Relaxed structures: Fm-3m CeO2(111) on R-3 MgPSe3(0001)

3 cells of CeO2(111) on 1 of MgPSe3(0001), with [1-21] along [1-210]; the film is strained by −3.8% and −3.8% in the plane and +4.8% along its normal. The learned potential PET-MAD placed the film on the substrate, for up to three pairs of terminations. DFT then relaxed up to 6 Å on each side of the interface, with the rest of the substrate held and the rest of the film rigid, and the same atoms of each slab alone.

The interface (18 Ce, 6 Mg, 36 O, 6 P and 18 Se atoms), relaxed in r2SCAN+rVV10:
84
Lattice="6.3918 0 0 -3.1959 5.5354 0 0 0 51.2" pbc="T T F"
Se 4.251 0.018 6.88
Se 1.085 1.837 6.879
Se 4.244 3.675 6.88
P 3.195 1.844 7.482
Mg 6.388 0.001 8.604
Mg -0.004 3.691 8.586
P 3.195 1.847 9.696
Se 2.148 0.017 10.301
Se 5.304 1.856 10.304
Se 2.131 3.669 10.301
Se 1.035 1.837 13.588
Se -2.122 3.72 13.588
Se 1.087 5.513 13.588
P 0 0 14.192
Mg 3.196 1.845 15.275
Mg 0 3.69 15.325
P 0 0 16.408
Se 2.109 0.022 17.011
Se 5.318 1.815 17.011
Se 2.161 3.698 17.011
Se 1.081 1.871 20.29
Se -2.092 3.678 20.291
Se 1.059 5.523 20.29
P 0.017 3.691 20.898
Mg 0.017 0.001 21.986
Mg 3.213 1.845 22.009
P 0.018 3.69 23.118
Se -1.036 1.85 23.701
Se 2.139 3.697 23.699
Se -1.049 5.524 23.7
O 4.289 0.005 26.341
O 1.093 1.841 26.341
O -2.111 3.69 26.341
Ce 2.155 0.002 27.18
Ce -1.041 1.844 27.18
Ce 2.157 3.69 27.18
O 0.025 0 28.018
O 3.221 1.845 28.019
O 0.026 3.69 28.013
O -1.039 1.846 29.597
O 2.155 3.69 29.597
O -1.039 5.535 29.597
Ce 0.026 0 30.437
Ce 3.222 1.845 30.437
Ce 0.026 3.69 30.436
O 4.287 0 31.272
O 1.091 1.845 31.272
O -2.105 3.69 31.272
O 0.026 0 32.88
O 3.222 1.845 32.88
O 0.026 3.69 32.88
Ce 4.288 0 33.715
Ce 1.092 1.845 33.715
Ce -2.104 3.69 33.715
O -1.04 1.844 34.549
O 2.156 3.689 34.549
O -1.04 5.535 34.549
O 4.287 0 36.162
O 1.091 1.845 36.162
O -2.104 3.69 36.162
Ce 2.157 0 36.997
Ce -1.039 1.845 36.997
Ce 2.157 3.69 36.997
O 3.221 1.844 37.831
O 0.025 3.689 37.831
O -3.17 5.535 37.831
O -1.041 1.845 39.428
O 2.155 3.69 39.428
O -1.041 5.535 39.428
Ce 3.221 1.843 40.256
Ce 0.025 3.688 40.256
Ce -3.171 5.533 40.256
O 1.089 1.843 41.102
O -2.107 3.689 41.102
O 1.089 5.534 41.102
O 0.025 0 42.692
O 3.221 1.845 42.692
O 0.025 3.69 42.692
Ce 4.286 0 43.531
Ce 1.091 1.845 43.531
Ce -2.105 3.69 43.531
O -1.039 1.843 44.374
O 2.157 3.688 44.374
O -1.039 5.534 44.374

The strained slab of Fm-3m CeO2(111) alone (18 Ce and 36 O atoms), relaxed in r2SCAN+rVV10:
54
Lattice="6.3918 0 0 -3.1959 5.5354 0 0 0 32" pbc="T T F"
O 4.291 0 6.979
O 1.095 1.844 6.979
O -2.101 3.69 6.979
Ce 2.161 0 7.822
Ce -1.035 1.845 7.822
Ce 2.161 3.69 7.822
O 0.03 0 8.663
O 3.226 1.845 8.663
O 0.03 3.69 8.662
O 2.161 0 10.243
O -1.035 1.846 10.243
O 2.161 3.691 10.242
Ce 0.03 0 11.082
Ce 3.226 1.845 11.082
Ce 0.03 3.691 11.082
O 4.292 0 11.919
O 1.096 1.845 11.919
O -2.1 3.691 11.919
O 0.03 0.001 13.525
O 3.226 1.846 13.525
O 0.03 3.691 13.525
Ce 4.292 0 14.36
Ce 1.096 1.845 14.36
Ce -2.1 3.691 14.36
O 2.16 0 15.194
O -1.036 1.845 15.194
O 2.16 3.69 15.194
O 4.292 0.001 16.807
O 1.096 1.846 16.807
O -2.1 3.691 16.807
Ce 2.161 0 17.642
Ce -1.035 1.845 17.642
Ce 2.161 3.691 17.642
O 0.03 0 18.476
O 3.226 1.845 18.476
O 0.03 3.69 18.476
O 2.159 0 20.073
O -1.037 1.845 20.073
O 2.159 3.69 20.073
Ce 3.226 1.843 20.901
Ce 0.03 3.688 20.901
Ce -3.166 5.534 20.901
O 1.093 1.844 21.747
O -2.102 3.689 21.747
O 1.093 5.534 21.747
O 0.03 0 23.337
O 3.226 1.845 23.337
O 0.03 3.691 23.337
Ce 4.291 0 24.176
Ce 1.095 1.845 24.176
Ce -2.101 3.69 24.176
O -1.035 1.844 25.019
O 2.161 3.689 25.019
O -1.035 5.534 25.019
